Relaxed structures: F-43m BAs(110) on I-42d CuGaTe2(110)

6 cells of BAs(110) on 2 of CuGaTe2(110), with [1-1-1] along [1-10]; the film is strained by +2.5% and +2.2% in the plane and −0.5% along its normal. The learned potential PET-MAD placed the film on the substrate, for up to three pairs of terminations. DFT then relaxed up to 6 Å on each side of the interface, with the rest of the substrate held and the rest of the film rigid, and the same atoms of each slab alone.

The interface (84 As, 84 B, 22 Cu, 22 Ga and 44 Te atoms), relaxed in r2SCAN+rVV10:
256
Lattice="4.9109 6.925 0 -9.7651 6.925 0 0 0 60.48" pbc="T T F"
Te -5.002 6.11 7.544
Te 2.336 6.11 7.544
Te -0.088 2.702 7.827
Te -2.515 9.627 7.827
Cu -5.235 3.822 8.518
Cu 2.103 3.822 8.518
Ga -2.907 7.133 8.489
Ga 4.431 7.133 8.489
Cu -5.907 6.836 9.839
Cu 1.431 6.836 9.839
Ga -1.241 3.525 10.025
Te -6.102 9.444 9.99
Te 1.236 9.444 9.99
Ga -3.668 10.45 10.025
Te -8.438 6.148 10.083
Te -1.1 6.148 10.083
Cu 0 0.014 12.133
Te -4.848 6.083 12.073
Te 2.49 6.083 12.073
Cu -2.427 6.939 12.133
Ga -7.308 10.366 12.137
Ga 0.03 10.366 12.137
Te -0.034 2.576 12.188
Te -2.461 9.501 12.188
Te -1.235 6.019 14.212
Te -3.662 12.944 14.212
Te -3.634 2.637 14.31
Cu -1.214 3.462 14.261
Ga -6.096 6.925 14.261
Ga 1.242 6.925 14.261
Te -6.061 9.562 14.31
Cu -3.641 10.387 14.261
Te 0.035 2.637 16.335
Te -2.392 9.562 16.335
Ga 0 0 16.384
Cu -4.883 3.463 16.384
Cu 2.455 3.463 16.384
Te -4.904 6.019 16.432
Te 2.434 6.02 16.432
Ga -2.427 6.925 16.384
Ga -1.214 3.462 18.506
Cu -6.096 6.925 18.506
Cu 1.242 6.925 18.506
Te -6.117 9.482 18.457
Te 1.221 9.482 18.457
Ga -3.641 10.387 18.506
Te -8.516 6.099 18.555
Te -1.178 6.099 18.555
Cu 0 0 20.628
Ga -4.883 3.463 20.628
Ga 2.455 3.463 20.628
Te -4.847 6.099 20.579
Te 2.491 6.099 20.579
Cu -2.427 6.925 20.628
Te -0.021 2.557 20.677
Te -2.448 9.482 20.677
Te -1.235 6.019 22.702
Te -3.662 12.944 22.702
Te -3.634 2.637 22.8
Cu -1.214 3.462 22.751
Ga -6.096 6.925 22.751
Ga 1.242 6.925 22.751
Te -6.061 9.562 22.8
Cu -3.641 10.387 22.751
Ga -0.015 0.076 24.845
Te 0.007 2.701 24.838
Cu 2.426 3.425 24.831
Ga -2.458 6.906 24.832
Te -2.352 9.536 24.831
Cu -4.854 3.499 24.9
Te -4.927 6.048 24.935
Te 2.459 5.973 24.907
Cu 1.092 6.96 26.776
Ga -3.836 10.412 26.804
Te -8.458 6.053 26.924
Te -1.288 6.173 27.047
Te -6.251 9.469 26.954
Te 1.3 9.456 26.958
Ga -1.177 3.446 27.116
Cu -6.04 6.845 27.11
Te 0.378 2.106 28.934
Te -4.57 5.743 28.934
Ga 2.344 3.866 28.992
Cu -2.646 7.381 28.962
Te 1.329 6.299 29.333
Cu -4.307 13.064 29.325
Te -3.497 9.753 29.368
Ga -3.872 3.214 29.535
As -1.676 3.99 30.922
As -6.582 7.541 30.885
As -1.448 7.483 30.946
B -0.553 2.253 31.008
B -5.467 5.802 30.984
B -0.329 5.752 31.028
B -0.273 9.264 31.032
B -5.209 12.662 31.043
B -5.22 9.182 31.119
As -6.316 10.911 31.112
As -1.587 10.869 31.146
As 3.3 7.341 31.168
As -4.053 5.737 32.619
B -2.745 7.451 32.639
As 0.822 2.246 32.653
B -2.814 4.027 32.686
B 2.067 3.964 32.686
As 0.867 5.684 32.718
B 2.017 7.439 32.749
B -7.687 7.497 32.671
As -3.968 9.156 32.734
As 0.889 9.216 32.729
As -3.975 12.677 32.701
B -2.83 10.905 32.76
B -5.254 5.741 34.346
B -0.393 2.269 34.354
As -1.596 4.003 34.369
B -0.376 5.708 34.382
As -1.573 7.441 34.362
As 3.321 7.45 34.385
As -6.478 7.464 34.361
B -5.252 9.166 34.382
B -0.363 9.188 34.379
As -6.452 10.902 34.369
As -1.551 10.927 34.392
B -5.231 12.649 34.366
As 0.855 2.261 36.049
B -2.819 3.992 36.049
B 2.073 3.992 36.049
As -4.027 5.724 36.049
As 0.865 5.724 36.049
B -7.702 7.454 36.049
B -2.809 7.454 36.049
B 2.083 7.454 36.049
As -4.018 9.186 36.049
As 0.874 9.186 36.049
B -2.8 10.917 36.049
As -4.008 12.649 36.049
B -0.378 2.26 37.731
As -1.586 3.993 37.731
B -5.26 5.723 37.731
B -0.368 5.723 37.731
As -6.468 7.455 37.731
As -1.576 7.455 37.731
As 3.316 7.455 37.731
B -5.251 9.185 37.731
B -0.359 9.185 37.731
As -6.459 10.918 37.731
As -1.567 10.918 37.731
B -5.241 12.648 37.731
As 0.855 2.261 39.412
B -2.819 3.992 39.413
B 2.073 3.992 39.413
As -4.027 5.724 39.412
As 0.865 5.724 39.412
B -7.702 7.454 39.413
B -2.809 7.454 39.413
B 2.083 7.454 39.413
As -4.018 9.186 39.412
As 0.874 9.186 39.412
B -2.8 10.917 39.413
As -4.008 12.649 39.412
B -0.378 2.26 41.095
As -1.586 3.993 41.094
B -5.26 5.723 41.095
B -0.368 5.723 41.095
As -6.468 7.455 41.094
As -1.576 7.455 41.094
As 3.316 7.455 41.094
B -5.251 9.185 41.095
B -0.359 9.185 41.095
As -6.459 10.918 41.094
As -1.567 10.918 41.094
B -5.241 12.648 41.095
As 0.855 2.261 42.776
B -2.819 3.992 42.776
B 2.073 3.992 42.776
As -4.027 5.724 42.776
As 0.865 5.724 42.776
B -7.702 7.454 42.776
B -2.809 7.454 42.776
B 2.083 7.454 42.776
As -4.018 9.186 42.776
As 0.874 9.186 42.776
B -2.8 10.917 42.776
As -4.008 12.649 42.776
B -0.378 2.26 44.458
As -1.586 3.993 44.458
B -5.26 5.723 44.458
B -0.368 5.723 44.458
As -6.468 7.455 44.458
As -1.576 7.455 44.458
As 3.316 7.455 44.458
B -5.251 9.185 44.458
B -0.359 9.185 44.458
As -6.459 10.918 44.458
As -1.567 10.918 44.458
B -5.241 12.648 44.458
As 0.855 2.261 46.14
B -2.819 3.992 46.14
B 2.073 3.992 46.14
As -4.027 5.724 46.14
As 0.865 5.724 46.14
B -7.702 7.454 46.14
B -2.809 7.454 46.14
B 2.083 7.454 46.14
As -4.018 9.186 46.14
As 0.874 9.186 46.14
B -2.8 10.917 46.14
As -4.008 12.649 46.14
B -0.378 2.26 47.822
As -1.586 3.993 47.821
B -5.26 5.723 47.822
B -0.368 5.723 47.822
As -6.468 7.455 47.821
As -1.576 7.455 47.821
As 3.316 7.455 47.821
B -5.251 9.185 47.822
B -0.359 9.185 47.822
As -6.459 10.918 47.821
As -1.567 10.918 47.821
B -5.241 12.648 47.822
As 0.846 2.263 49.499
B -2.829 3.991 49.491
B 2.063 3.991 49.491
As -4.037 5.726 49.499
As 0.855 5.726 49.499
B -7.712 7.454 49.491
B -2.82 7.454 49.491
B 2.072 7.454 49.491
As -4.027 9.188 49.499
As 0.865 9.188 49.499
B -2.81 10.916 49.491
As -4.018 12.65 49.499
B -0.379 2.26 51.187
As -1.546 3.994 51.186
B -5.262 5.722 51.187
B -0.37 5.722 51.187
As -6.428 7.457 51.186
As -1.536 7.457 51.186
As 3.356 7.457 51.186
B -5.252 9.185 51.187
B -0.36 9.185 51.187
As -6.419 10.919 51.186
As -1.527 10.919 51.186
B -5.243 12.647 51.187
B -3.08 3.996 52.46
B 1.812 3.996 52.46
B -7.962 7.459 52.46
B -3.07 7.459 52.46
B 1.822 7.459 52.46
B -3.061 10.921 52.46
As 0.815 2.265 52.96
As -4.068 5.727 52.96
As 0.824 5.727 52.96
As -4.059 9.19 52.96
As 0.834 9.19 52.96
As -4.049 12.652 52.96

The strained slab of F-43m BAs(110) alone (84 As and 84 B atoms), relaxed in r2SCAN+rVV10:
168
Lattice="4.9109 6.925 0 -9.7651 6.925 0 0 0 35.84" pbc="T T F"
As -1.635 3.995 6.892
As -6.518 7.457 6.891
As -1.625 7.457 6.891
As 3.267 7.457 6.891
As -6.507 10.919 6.892
As -1.616 10.919 6.892
B -0.649 2.262 7.41
B -5.531 5.724 7.41
B -0.638 5.725 7.409
B -5.521 9.186 7.409
B -0.628 9.187 7.408
B -5.511 12.649 7.408
As 0.897 2.26 8.676
B -2.818 3.991 8.675
B 2.074 3.991 8.675
As -3.985 5.724 8.676
As 0.908 5.723 8.676
B -7.7 7.453 8.675
B -2.808 7.454 8.675
B 2.084 7.454 8.675
As -3.975 9.186 8.676
As 0.917 9.186 8.675
B -2.798 10.916 8.675
As -3.965 12.648 8.675
B -0.389 2.26 10.363
As -1.589 3.991 10.351
B -5.271 5.722 10.363
B -0.379 5.722 10.363
As -6.472 7.453 10.351
As -1.58 7.454 10.351
As 3.312 7.453 10.351
B -5.262 9.184 10.363
B -0.369 9.184 10.363
As -6.462 10.915 10.351
As -1.57 10.915 10.351
B -5.252 12.647 10.363
As 0.855 2.259 12.034
B -2.82 3.989 12.034
B 2.072 3.989 12.034
As -4.028 5.721 12.034
As 0.864 5.721 12.034
B -7.702 7.452 12.034
B -2.81 7.452 12.034
B 2.082 7.452 12.034
As -4.018 9.184 12.034
As 0.874 9.184 12.034
B -2.8 10.914 12.034
As -4.009 12.646 12.034
B -0.378 2.258 13.716
As -1.586 3.99 13.716
B -5.261 5.72 13.716
B -0.369 5.72 13.716
As -6.469 7.453 13.716
As -1.577 7.453 13.716
As 3.315 7.453 13.716
B -5.251 9.183 13.716
B -0.359 9.183 13.716
As -6.459 10.915 13.716
As -1.567 10.915 13.716
B -5.242 12.645 13.716
As 0.855 2.259 15.397
B -2.82 3.989 15.398
B 2.072 3.989 15.398
As -4.028 5.721 15.397
As 0.864 5.721 15.397
B -7.702 7.452 15.398
B -2.81 7.452 15.398
B 2.082 7.452 15.398
As -4.018 9.184 15.397
As 0.874 9.184 15.397
B -2.8 10.914 15.398
As -4.009 12.646 15.397
B -0.378 2.258 17.079
As -1.586 3.99 17.079
B -5.261 5.72 17.079
B -0.369 5.72 17.079
As -6.469 7.453 17.079
As -1.577 7.453 17.079
As 3.315 7.453 17.079
B -5.251 9.183 17.079
B -0.359 9.183 17.079
As -6.459 10.915 17.079
As -1.567 10.915 17.079
B -5.242 12.645 17.079
As 0.855 2.259 18.761
B -2.82 3.989 18.761
B 2.072 3.989 18.761
As -4.028 5.721 18.761
As 0.864 5.721 18.761
B -7.702 7.452 18.761
B -2.81 7.452 18.761
B 2.082 7.452 18.761
As -4.018 9.184 18.761
As 0.874 9.184 18.761
B -2.8 10.914 18.761
As -4.009 12.646 18.761
B -0.378 2.258 20.443
As -1.586 3.99 20.443
B -5.261 5.72 20.443
B -0.369 5.72 20.443
As -6.469 7.453 20.443
As -1.577 7.453 20.443
As 3.315 7.453 20.443
B -5.251 9.183 20.443
B -0.359 9.183 20.443
As -6.459 10.915 20.443
As -1.567 10.915 20.443
B -5.242 12.645 20.443
As 0.855 2.259 22.125
B -2.82 3.989 22.125
B 2.072 3.989 22.125
As -4.028 5.721 22.125
As 0.864 5.721 22.125
B -7.702 7.452 22.125
B -2.81 7.452 22.125
B 2.082 7.452 22.125
As -4.018 9.184 22.125
As 0.874 9.184 22.125
B -2.8 10.914 22.125
As -4.009 12.646 22.125
B -0.378 2.258 23.807
As -1.586 3.99 23.806
B -5.261 5.72 23.807
B -0.369 5.72 23.807
As -6.469 7.453 23.806
As -1.577 7.453 23.806
As 3.315 7.453 23.806
B -5.251 9.183 23.807
B -0.359 9.183 23.807
As -6.459 10.915 23.806
As -1.567 10.915 23.806
B -5.242 12.645 23.807
As 0.845 2.26 25.483
B -2.83 3.989 25.476
B 2.062 3.989 25.476
As -4.037 5.723 25.483
As 0.855 5.723 25.483
B -7.712 7.451 25.476
B -2.82 7.451 25.476
B 2.072 7.451 25.476
As -4.028 9.185 25.483
As 0.864 9.185 25.483
B -2.811 10.914 25.476
As -4.018 12.648 25.483
B -0.38 2.257 27.172
As -1.546 3.992 27.171
B -5.262 5.72 27.172
B -0.37 5.72 27.172
As -6.429 7.454 27.171
As -1.537 7.454 27.171
As 3.355 7.454 27.171
B -5.253 9.182 27.172
B -0.361 9.182 27.172
As -6.419 10.916 27.171
As -1.527 10.917 27.171
B -5.243 12.645 27.172
B -3.08 3.994 28.445
B 1.812 3.994 28.445
B -7.963 7.456 28.445
B -3.071 7.456 28.445
B 1.821 7.456 28.445
B -3.061 10.919 28.445
As 0.814 2.262 28.945
As -4.069 5.725 28.945
As 0.824 5.725 28.945
As -4.059 9.187 28.945
As 0.833 9.187 28.945
As -4.049 12.65 28.945
